Relaxed structures from a DFT study of randomly placed interstitial H atoms in Mo (Im-3m); 3.0 per 100 lattice sites

They can include metastable forms, forms that only their symmetry keeps from distorting, and reference structures, such as a clean host or a free molecule. Many lattices were held, and may come from another functional. Learned potentials proposed many of the starting structures, and made any amorphous part.

A periodic cell (6 H and 200 Mo atoms), relaxed in PBEsol with the lattice free:
206
Lattice="-3.1424 -6.2615 -12.5129 3.1394 -12.5046 6.2482 -14.0874 -1.5583 4.6756" pbc="T T T"
Mo -4.705 -7.839 -10.946
Mo -6.271 -9.382 -9.392
Mo -3.139 -9.389 -9.385
Mo -6.275 -6.278 -9.389
Mo -3.123 -6.279 -9.38
Mo -1.572 -14.066 -7.838
Mo -7.833 -10.947 -7.834
Mo -4.703 -10.949 -7.829
Mo -1.575 -10.946 -7.818
Mo -14.096 -7.819 -7.834
Mo -10.97 -7.811 -7.835
Mo -7.838 -7.83 -7.828
Mo -4.703 -7.832 -7.821
Mo -4.629 -4.737 -7.815
Mo -6.278 -15.625 -6.264
Mo -3.198 -15.629 -6.307
Mo -6.259 -12.506 -6.269
Mo -3.138 -12.503 -6.267
Mo -15.662 -9.386 -6.272
Mo -12.534 -9.375 -6.268
Mo -9.393 -9.38 -6.267
Mo -6.266 -9.382 -6.265
Mo -3.135 -9.384 -6.259
Mo -12.534 -6.256 -6.267
Mo -9.41 -6.267 -6.262
Mo -3.126 -6.267 -6.253
Mo -12.603 -12.496 -6.227
Mo -9.328 -12.509 -6.232
Mo -6.268 -6.269 -6.25
H -1.565 -15.64 -5.479
Mo -1.56 -17.279 -4.664
Mo -7.83 -17.202 -4.702
Mo -4.705 -17.206 -4.7
Mo -14.112 -14.066 -4.696
Mo -10.956 -14.069 -4.691
Mo -7.819 -14.079 -4.699
Mo -4.706 -14.06 -4.71
Mo -1.562 -13.994 -4.669
Mo -14.104 -10.938 -4.701
Mo -10.96 -10.932 -4.709
Mo -7.819 -10.942 -4.698
Mo -4.7 -10.943 -4.7
Mo -1.574 -10.933 -4.694
Mo -14.093 -7.818 -4.706
Mo -10.963 -7.818 -4.706
Mo -7.831 -7.819 -4.701
Mo -4.701 -7.82 -4.698
Mo -1.576 -7.815 -4.692
Mo -7.838 -4.698 -4.697
Mo -4.696 -4.698 -4.691
Mo -1.569 -4.69 -4.693
Mo -6.274 -18.771 -3.152
Mo -6.271 -15.637 -3.151
Mo -3.146 -15.592 -3.202
Mo -9.386 -9.375 -3.151
Mo -9.395 -18.763 -3.149
Mo -12.517 -15.629 -3.146
Mo -9.392 -15.634 -3.144
Mo 0.015 -15.638 -3.128
Mo -12.529 -12.509 -3.139
Mo -9.383 -12.513 -3.144
Mo -6.261 -12.509 -3.139
Mo -3.139 -12.492 -3.131
Mo -0.005 -12.511 -3.12
Mo -15.655 -9.379 -3.142
Mo -12.527 -9.375 -3.147
Mo -6.262 -9.381 -3.137
Mo -3.133 -9.376 -3.137
Mo -0.012 -9.379 -3.121
Mo -15.647 -6.255 -3.146
Mo -12.525 -6.254 -3.142
Mo -9.395 -6.256 -3.14
Mo -6.265 -6.257 -3.135
Mo -3.134 -6.255 -3.131
Mo -6.266 -3.14 -3.129
Mo -3.135 -3.128 -3.129
Mo -10.919 -10.944 -1.653
Mo -14.019 -17.198 -1.626
Mo -10.949 -17.199 -1.588
Mo -7.839 -17.197 -1.581
Mo -4.773 -17.243 -1.577
H -3.13 -16.435 -1.583
Mo -14.094 -14.073 -1.591
Mo -10.955 -14.075 -1.583
Mo -7.829 -14.075 -1.579
Mo -4.709 -14.064 -1.578
Mo -1.553 -14.063 -1.564
Mo -14.1 -10.94 -1.591
Mo -7.82 -10.946 -1.578
Mo -4.697 -10.946 -1.574
Mo -1.569 -10.945 -1.569
Mo -14.099 -7.805 -1.586
Mo -10.959 -7.812 -1.583
Mo -7.83 -7.818 -1.579
Mo -4.7 -7.817 -1.576
Mo -1.569 -7.815 -1.571
Mo -14.094 -4.687 -1.58
Mo -10.962 -4.692 -1.577
Mo -7.831 -4.692 -1.576
Mo -4.7 -4.691 -1.57
Mo -1.569 -4.69 -1.566
Mo -1.567 -1.567 -1.559
Mo -12.516 -18.769 -0.019
Mo -12.519 -15.641 -0.017
Mo -9.394 -15.636 -0.018
Mo -6.267 -15.635 -0.014
Mo 0.007 -15.633 -0.006
Mo -12.562 -12.579 -0.017
Mo -9.381 -12.519 -0.014
Mo -6.262 -12.509 -0.016
Mo -3.13 -12.502 -0.019
Mo 0.001 -12.508 -0.005
H -11.753 -10.94 -0.024
Mo -9.384 -9.369 -0.016
Mo -6.263 -9.379 -0.015
Mo -3.133 -9.376 -0.018
Mo -0.008 -9.38 -0.008
Mo -12.564 -9.302 -0.017
Mo -9.397 -6.251 -0.012
Mo -6.267 -6.253 -0.012
Mo 0 -6.252 -0.005
Mo -12.527 -6.242 -0.012
Mo -3.132 -6.25 -0.01
Mo -9.395 -3.128 -0.011
Mo -6.264 -3.128 -0.01
Mo -3.131 -3.127 -0.004
Mo 0.001 -3.128 0.001
Mo -3.129 -15.6 0.05
Mo -10.953 -17.196 1.542
Mo -7.827 -17.196 1.544
Mo -7.825 -14.072 1.547
Mo -4.703 -14.076 1.548
Mo -7.82 -10.946 1.54
Mo -4.701 -10.943 1.537
Mo -1.55 -10.943 1.542
Mo -7.828 -7.816 1.541
Mo -4.701 -7.802 1.539
Mo -1.559 -7.803 1.544
Mo -7.828 -4.689 1.544
Mo -10.955 -14.075 1.55
Mo -1.549 -14.074 1.556
Mo 1.571 -14.072 1.557
Mo -10.92 -10.943 1.606
Mo 1.567 -10.948 1.565
Mo -14.097 -7.801 1.55
Mo -10.957 -7.81 1.551
Mo -14.092 -4.685 1.551
Mo -10.958 -4.691 1.551
Mo -4.697 -4.683 1.553
Mo -1.567 -4.69 1.559
Mo -7.827 -1.561 1.552
Mo -4.694 -1.563 1.557
Mo -12.517 -15.635 3.106
Mo -9.388 -15.637 3.11
Mo -6.258 -15.636 3.108
Mo -3.126 -12.582 3.075
Mo -12.531 -12.514 3.105
Mo -9.382 -12.526 3.109
Mo -6.253 -12.517 3.1
Mo 0.009 -12.51 3.118
Mo -12.534 -9.366 3.105
Mo -9.388 -9.372 3.103
Mo -6.247 -9.377 3.093
Mo 0.005 -9.375 3.106
Mo -3.127 -9.299 3.071
Mo -0.001 -6.25 3.123
Mo -12.525 -6.247 3.113
Mo -9.402 -6.248 3.106
Mo -6.25 -6.248 3.103
Mo -3.128 -6.235 3.116
Mo -12.523 -3.126 3.114
Mo -9.395 -3.115 3.107
Mo -6.255 -3.114 3.107
H -3.123 -10.937 3.872
Mo -7.765 -10.954 4.635
Mo -11.025 -10.942 4.644
Mo -7.819 -7.881 4.633
Mo -7.824 -4.615 4.636
Mo -10.959 -14.073 4.67
Mo -7.818 -14.079 4.67
Mo -4.694 -14.074 4.678
Mo -1.554 -14.073 4.683
Mo 1.585 -10.955 4.678
Mo -4.75 -10.942 4.714
Mo -1.497 -10.947 4.71
Mo -10.963 -7.813 4.671
Mo -4.693 -7.812 4.676
Mo -1.567 -7.803 4.673
Mo -10.96 -4.681 4.676
Mo -14.08 -1.565 4.676
H -9.394 -10.936 5.479
H -7.826 -6.248 5.46
Mo -9.386 -15.641 6.238
Mo -6.261 -12.514 6.248
Mo -3.124 -12.514 6.249
Mo -12.525 -9.37 6.237
Mo -12.531 -6.247 6.242
Mo -9.387 -12.58 6.278
Mo 0.013 -12.512 6.251
Mo -6.26 -9.37 6.252
Mo -9.394 -9.299 6.285
Mo -10.957 -14.077 7.808
Mo -7.817 -14.08 7.807
Mo -10.963 -10.939 7.803
Mo -7.808 -10.94 7.809
Mo -9.371 -12.506 9.364

A periodic cell (6 H and 200 Mo atoms), relaxed in PBEsol with the lattice free:
206
Lattice="0.0078 -6.2456 -12.5059 -12.5068 -6.2492 3.136 -6.2643 12.5233 -6.2652" pbc="T T T"
Mo -6.255 6.277 -18.767
Mo -7.82 4.717 -17.204
Mo -9.378 0.033 -15.631
Mo -6.239 0.027 -15.61
Mo -6.256 3.15 -15.637
Mo -12.513 3.154 -15.637
Mo -9.386 3.154 -15.636
Mo -6.257 6.276 -15.645
Mo -17.198 -1.537 -14.07
Mo -14.075 -1.534 -14.07
Mo -7.81 -1.537 -14.057
Mo -4.691 -1.548 -14.063
Mo -17.198 1.587 -14.072
Mo -14.073 1.588 -14.073
Mo -10.947 1.6 -14.072
Mo -7.818 1.586 -14.072
Mo -4.693 1.584 -14.072
Mo -10.948 4.716 -14.076
Mo -7.82 4.711 -14.081
Mo -4.693 4.713 -14.082
Mo -10.941 -1.468 -14.028
Mo -9.362 -6.246 -12.486
Mo -6.246 -6.241 -12.493
Mo -3.119 -6.24 -12.496
Mo -15.644 -3.092 -12.513
Mo -12.515 -3.1 -12.499
Mo -9.366 -3.108 -12.496
Mo -6.246 -3.113 -12.503
Mo -3.128 -3.124 -12.498
Mo -15.638 0.027 -12.508
Mo -12.513 0.032 -12.502
Mo -9.376 0.027 -12.499
Mo -6.25 0.015 -12.503
Mo -3.133 0.012 -12.498
Mo -15.637 3.15 -12.51
Mo -9.385 3.149 -12.514
Mo -6.255 3.145 -12.517
Mo -12.511 3.151 -12.51
Mo -9.384 6.276 -12.519
Mo -6.257 6.274 -12.53
Mo -7.816 1.577 -10.952
Mo -10.949 4.711 -10.955
Mo -7.823 4.704 -10.969
Mo -4.685 4.703 -10.964
Mo -7.827 7.839 -10.96
Mo -14.105 -7.88 -10.929
Mo -10.926 -7.818 -10.933
Mo -7.811 -7.805 -10.937
Mo -4.686 -7.806 -10.934
H -13.301 -6.236 -10.929
Mo -10.931 -4.665 -10.932
Mo -7.815 -4.679 -10.94
Mo -4.688 -4.68 -10.936
Mo -1.557 -4.684 -10.937
Mo -14.105 -4.596 -10.94
Mo -4.69 -1.555 -10.941
Mo -1.56 -1.563 -10.94
Mo -14.072 -1.53 -10.944
Mo -10.945 -1.544 -10.935
Mo -7.816 -1.55 -10.941
Mo -17.202 1.589 -10.949
Mo -14.078 1.588 -10.946
Mo -10.951 1.583 -10.948
Mo -4.687 1.575 -10.949
Mo -14.076 4.711 -10.949
Mo -6.218 6.275 -9.47
Mo -12.497 -9.375 -9.364
Mo -9.372 -9.372 -9.371
Mo -9.367 -6.244 -9.372
Mo -6.245 -6.243 -9.374
Mo -3.121 -6.247 -9.375
Mo -15.64 -3.099 -9.374
Mo -12.503 -3.107 -9.374
Mo -9.379 -3.114 -9.379
Mo -6.25 -3.117 -9.38
Mo -3.123 -3.121 -9.378
Mo -15.637 0.023 -9.383
Mo -12.513 0.017 -9.382
Mo -9.382 0.01 -9.382
Mo -6.252 0.009 -9.383
Mo -3.128 0.001 -9.389
Mo -12.515 3.146 -9.386
Mo -9.397 3.129 -9.4
Mo -6.248 3.13 -9.404
Mo -3.132 3.138 -9.392
Mo -15.639 3.151 -9.384
Mo -12.516 6.274 -9.387
Mo -9.403 6.278 -9.405
Mo -6.26 9.402 -9.396
Mo -12.461 -6.242 -9.305
Mo -7.826 4.632 -7.904
Mo -10.927 -7.815 -7.8
Mo -7.808 -7.81 -7.81
Mo -14.071 -4.674 -7.821
Mo -10.934 -4.675 -7.804
Mo -7.812 -4.684 -7.817
Mo -4.684 -4.681 -7.815
Mo -1.558 -4.686 -7.816
Mo -10.944 -1.552 -7.817
Mo -7.816 -1.556 -7.826
Mo -4.688 -1.557 -7.82
Mo -1.561 -1.565 -7.818
Mo -14.073 -1.549 -7.819
Mo -17.196 1.591 -7.83
Mo -14.076 1.582 -7.821
Mo -10.96 1.568 -7.827
Mo -7.819 1.561 -7.835
Mo -4.694 1.567 -7.83
Mo -17.205 4.711 -7.82
Mo -14.081 4.71 -7.822
Mo -10.97 4.709 -7.835
Mo -4.686 4.701 -7.831
H -7.036 6.279 -7.822
Mo -10.972 7.848 -7.829
Mo -7.866 7.911 -7.83
Mo -12.504 -3.114 -6.254
Mo -9.381 -3.127 -6.259
Mo -6.245 -3.129 -6.261
Mo -3.123 -3.12 -6.255
Mo 0.004 -3.122 -6.256
Mo -15.634 0.017 -6.257
Mo -12.515 0.013 -6.256
Mo -9.394 0.002 -6.268
Mo -6.244 0.007 -6.268
Mo -3.133 -0.003 -6.254
Mo -15.646 3.146 -6.26
Mo -12.525 3.144 -6.265
Mo -9.439 3.077 -6.273
Mo -6.247 3.137 -6.267
Mo -3.197 3.175 -6.26
H -8.608 4.717 -6.256
Mo -15.644 6.274 -6.258
Mo -12.525 6.274 -6.261
Mo -9.441 6.351 -6.25
Mo -9.403 9.42 -6.253
Mo -6.263 9.404 -6.257
Mo -12.499 -9.371 -6.242
Mo -12.497 -6.252 -6.244
Mo -9.373 -6.249 -6.246
Mo -6.248 -6.248 -6.25
Mo -6.21 6.287 -6.184
Mo -14.071 -4.719 -4.758
Mo -10.938 -7.811 -4.681
Mo -10.937 -4.686 -4.686
Mo -7.812 -4.694 -4.689
Mo -4.688 -4.685 -4.691
Mo -10.939 -1.555 -4.695
Mo -7.813 -1.626 -4.732
Mo -4.686 -1.561 -4.695
Mo -1.561 -1.567 -4.691
Mo -14.073 -1.541 -4.701
Mo -17.197 1.596 -4.692
Mo -14.091 1.573 -4.699
Mo -10.963 1.563 -4.701
Mo -7.806 1.639 -4.738
Mo -4.688 1.571 -4.692
Mo -17.209 4.71 -4.692
Mo -14.089 4.713 -4.703
Mo -10.964 4.72 -4.693
Mo -4.684 4.705 -4.677
Mo -14.083 7.836 -4.695
Mo -10.964 7.848 -4.688
Mo -7.825 7.846 -4.686
Mo -4.689 7.838 -4.686
Mo -1.562 1.526 -4.622
Mo -7.775 4.719 -4.627
H -7.818 0.011 -3.914
Mo -12.587 3.143 -3.168
Mo -9.314 3.142 -3.165
Mo -12.493 -6.255 -3.117
Mo -9.374 -6.247 -3.121
H -14.073 -3.903 -3.121
Mo -12.438 -3.079 -3.125
Mo -9.372 -3.124 -3.122
Mo -6.249 -3.125 -3.125
Mo -3.133 -3.113 -3.131
Mo -15.633 0.023 -3.127
Mo -12.524 0.016 -3.135
Mo -9.448 0.006 -3.089
Mo -6.184 0.006 -3.087
Mo -3.122 -0.005 -3.116
Mo -15.653 3.147 -3.131
Mo -6.233 3.135 -3.116
Mo -3.134 3.122 -3.127
Mo -15.645 6.271 -3.13
Mo -12.521 6.275 -3.132
Mo -3.137 6.262 -3.137
H -10.948 3.148 -2.352
Mo -10.938 -4.69 -1.553
Mo -7.819 -4.687 -1.56
Mo -14.072 -1.55 -1.551
Mo -10.935 -1.569 -1.553
Mo -7.816 -1.568 -1.551
Mo -4.686 -1.561 -1.553
Mo -1.563 -1.554 -1.558
Mo -14.084 1.577 -1.563
Mo -4.682 1.57 -1.552
Mo -1.562 1.552 -1.551
Mo -10.95 1.516 -1.525
Mo -7.813 1.581 -1.549
Mo -12.478 -0.002 -0.053
Mo -12.498 -6.258 0.019
Mo -12.5 -3.128 0.01
Mo -9.377 -3.125 0.007
Mo -6.257 -3.121 0.007
Mo -10.944 -4.691 1.573

A periodic cell (6 H and 200 Mo atoms), relaxed in PBEsol with the lattice free:
206
Lattice="0.0008 12.509 6.2545 0.0002 6.2548 -12.5094 -15.6469 -0.0008 -0.0003" pbc="T T T"
Mo -15.641 6.253 -12.505
Mo -14.078 7.811 -10.955
Mo -4.738 7.812 -11.021
Mo -1.553 7.802 -10.956
Mo -10.952 7.816 -10.947
Mo -7.833 7.816 -10.95
Mo -15.641 6.238 -9.39
Mo -12.508 6.244 -9.391
Mo -6.276 6.233 -9.392
Mo -3.085 6.162 -9.389
Mo -9.387 6.254 -9.385
H -3.856 7.812 -9.42
Mo -15.63 9.372 -9.384
Mo -12.508 9.382 -9.386
Mo -9.387 9.38 -9.384
Mo -6.273 9.394 -9.386
Mo -3.088 9.465 -9.38
Mo -15.634 12.514 -9.373
Mo -3.169 12.528 -9.311
Mo -14.08 7.775 -7.893
Mo -14.078 4.68 -7.816
Mo -10.95 4.693 -7.819
Mo -7.826 4.689 -7.82
Mo -4.698 4.675 -7.815
Mo -1.555 4.675 -7.812
Mo -10.949 7.816 -7.823
Mo -7.836 7.817 -7.823
Mo -4.74 7.772 -7.822
Mo -1.555 7.81 -7.817
Mo -14.076 10.955 -7.832
Mo -10.945 10.955 -7.825
Mo -7.836 10.957 -7.823
Mo -4.708 10.955 -7.816
Mo -1.552 10.968 -7.821
Mo -14.076 14.073 -7.813
Mo -10.951 14.075 -7.818
Mo -7.825 14.076 -7.819
Mo -4.706 14.079 -7.807
Mo -1.562 14.073 -7.813
Mo -15.639 3.13 -6.253
Mo -12.512 3.143 -6.256
Mo -9.385 3.132 -6.256
Mo -6.26 3.128 -6.259
Mo -3.13 3.126 -6.255
Mo -12.506 6.249 -6.254
Mo -3.12 6.242 -6.255
Mo -0.006 6.244 -6.254
Mo -9.391 6.259 -6.255
H -14.072 8.58 -6.254
Mo -12.45 9.423 -6.256
Mo -9.395 9.388 -6.254
Mo -3.059 9.427 -6.255
Mo -0.05 9.419 -6.257
Mo -15.644 12.516 -6.251
Mo -12.515 12.518 -6.255
Mo -9.389 12.517 -6.254
Mo -6.266 12.52 -6.251
Mo -12.513 15.636 -6.253
Mo -9.388 15.638 -6.256
Mo -6.264 15.638 -6.255
Mo -3.132 18.759 -6.255
Mo -6.28 6.24 -6.248
H -4.705 8.646 -6.224
Mo -6.35 9.428 -6.249
Mo -3.136 12.521 -6.243
Mo -15.638 15.629 -6.243
Mo -3.135 15.628 -6.243
Mo -14.08 4.684 -4.69
Mo -10.951 4.694 -4.69
Mo -7.828 4.689 -4.692
Mo -4.696 4.681 -4.694
Mo -1.563 4.684 -4.69
Mo -10.949 7.817 -4.687
Mo -7.832 7.818 -4.686
Mo -1.569 7.809 -4.683
Mo -14.081 10.954 -4.691
Mo -10.949 10.956 -4.688
Mo -7.838 10.958 -4.682
Mo -4.701 10.953 -4.676
Mo -1.565 10.961 -4.683
Mo -14.076 14.068 -4.692
Mo -10.95 14.075 -4.691
Mo -7.825 14.076 -4.69
Mo -4.7 14.069 -4.687
Mo -1.565 14.068 -4.687
Mo -14.076 17.193 -4.687
Mo -10.949 17.197 -4.691
Mo -7.826 17.197 -4.694
Mo -4.698 17.191 -4.695
Mo -1.554 17.179 -4.685
Mo -14.082 7.776 -4.616
Mo -4.701 7.774 -4.62
Mo -12.513 3.13 -3.126
Mo -9.388 3.128 -3.128
Mo -6.265 3.126 -3.133
Mo -3.132 3.131 -3.131
Mo 0.001 3.133 -3.127
Mo -12.513 6.243 -3.116
Mo -6.268 6.246 -3.119
Mo -3.129 6.244 -3.131
Mo -0.008 6.243 -3.121
Mo -9.388 6.252 -3.126
Mo -12.51 9.379 -3.127
Mo -9.39 9.383 -3.125
Mo -6.269 9.386 -3.123
Mo -3.131 9.38 -3.129
Mo -0.008 9.377 -3.136
Mo -12.513 12.515 -3.13
Mo -9.387 12.515 -3.123
Mo -6.261 12.512 -3.126
Mo -3.132 12.505 -3.123
Mo -0.007 12.515 -3.132
Mo -15.642 15.63 -3.123
Mo -12.513 15.636 -3.127
Mo -9.385 15.64 -3.13
Mo -6.257 15.632 -3.128
Mo -3.128 15.618 -3.124
Mo -14.069 1.57 -1.561
Mo -10.948 1.562 -1.562
Mo -7.829 1.563 -1.568
Mo -4.711 1.57 -1.573
Mo -1.57 1.57 -1.554
Mo -14.078 4.686 -1.562
Mo -10.951 4.686 -1.562
Mo -7.829 4.689 -1.564
Mo -4.705 4.683 -1.575
Mo -1.561 4.682 -1.569
Mo -14.08 7.809 -1.556
Mo -10.944 7.807 -1.565
Mo -7.826 7.818 -1.561
Mo -4.706 7.819 -1.563
Mo -1.564 7.817 -1.567
Mo -14.118 10.942 -1.633
Mo -10.941 10.947 -1.573
Mo -7.825 10.946 -1.56
Mo -4.699 10.944 -1.563
Mo -1.572 10.946 -1.573
Mo -14.08 14.074 -1.567
Mo -10.942 14.083 -1.569
Mo -7.822 14.073 -1.564
Mo -4.695 14.07 -1.565
Mo -1.564 14.068 -1.565
Mo -3.17 6.252 -0.072
Mo -9.39 0 -0.002
Mo -15.635 3.116 -0.005
Mo -12.513 3.123 0.002
Mo -9.389 3.128 -0.001
Mo -6.27 3.131 -0.01
Mo -3.13 3.126 -0.007
Mo -15.631 6.248 -0.011
Mo -12.512 6.242 0.004
Mo -9.387 6.252 0
Mo -6.27 6.256 0
Mo -12.475 9.308 -0.001
Mo -15.64 9.372 -0.015
Mo -9.38 9.382 0.001
Mo -6.261 9.382 -0.001
Mo -3.138 9.378 -0.014
H -13.289 10.948 -0.002
Mo -9.379 12.51 0.001
Mo -6.26 12.508 -0.003
Mo -3.132 12.51 -0.005
Mo -0.003 12.524 -0.004
Mo -12.472 12.584 -0.001
Mo -1.569 10.918 1.49
Mo -1.514 4.631 1.556
Mo -14.069 4.686 1.56
Mo -10.948 4.688 1.564
Mo -7.825 4.692 1.562
Mo -4.709 4.682 1.555
H -2.351 6.255 1.563
Mo -14.072 7.814 1.57
Mo -10.942 7.807 1.57
Mo -7.821 7.817 1.564
Mo -4.704 7.828 1.565
Mo -1.523 7.882 1.562
Mo -14.113 10.946 1.633
Mo -10.941 10.945 1.576
Mo -7.824 10.946 1.562
Mo -4.698 10.946 1.558
Mo -14.072 14.084 1.562
Mo -10.941 14.084 1.568
Mo -7.823 14.073 1.561
Mo -4.704 14.079 1.554
Mo -1.565 14.084 1.554
Mo -12.515 6.254 3.126
Mo -9.387 6.259 3.125
Mo -6.266 6.26 3.126
Mo -15.634 9.379 3.144
Mo -12.508 9.381 3.133
Mo -9.385 9.384 3.128
Mo -6.263 9.385 3.127
Mo -3.145 9.381 3.131
H -1.567 11.731 3.128
Mo -12.501 12.515 3.132
Mo -9.387 12.51 3.126
Mo -6.272 12.509 3.122
Mo -3.202 12.548 3.124
Mo -15.581 12.555 3.138
Mo -14.075 10.943 4.709
Mo -10.953 10.945 4.693
Mo -7.827 10.944 4.688
Mo -4.701 10.944 4.692
Mo -1.564 10.908 4.762
Mo -6.271 12.504 6.242
Mo -12.513 12.506 6.254
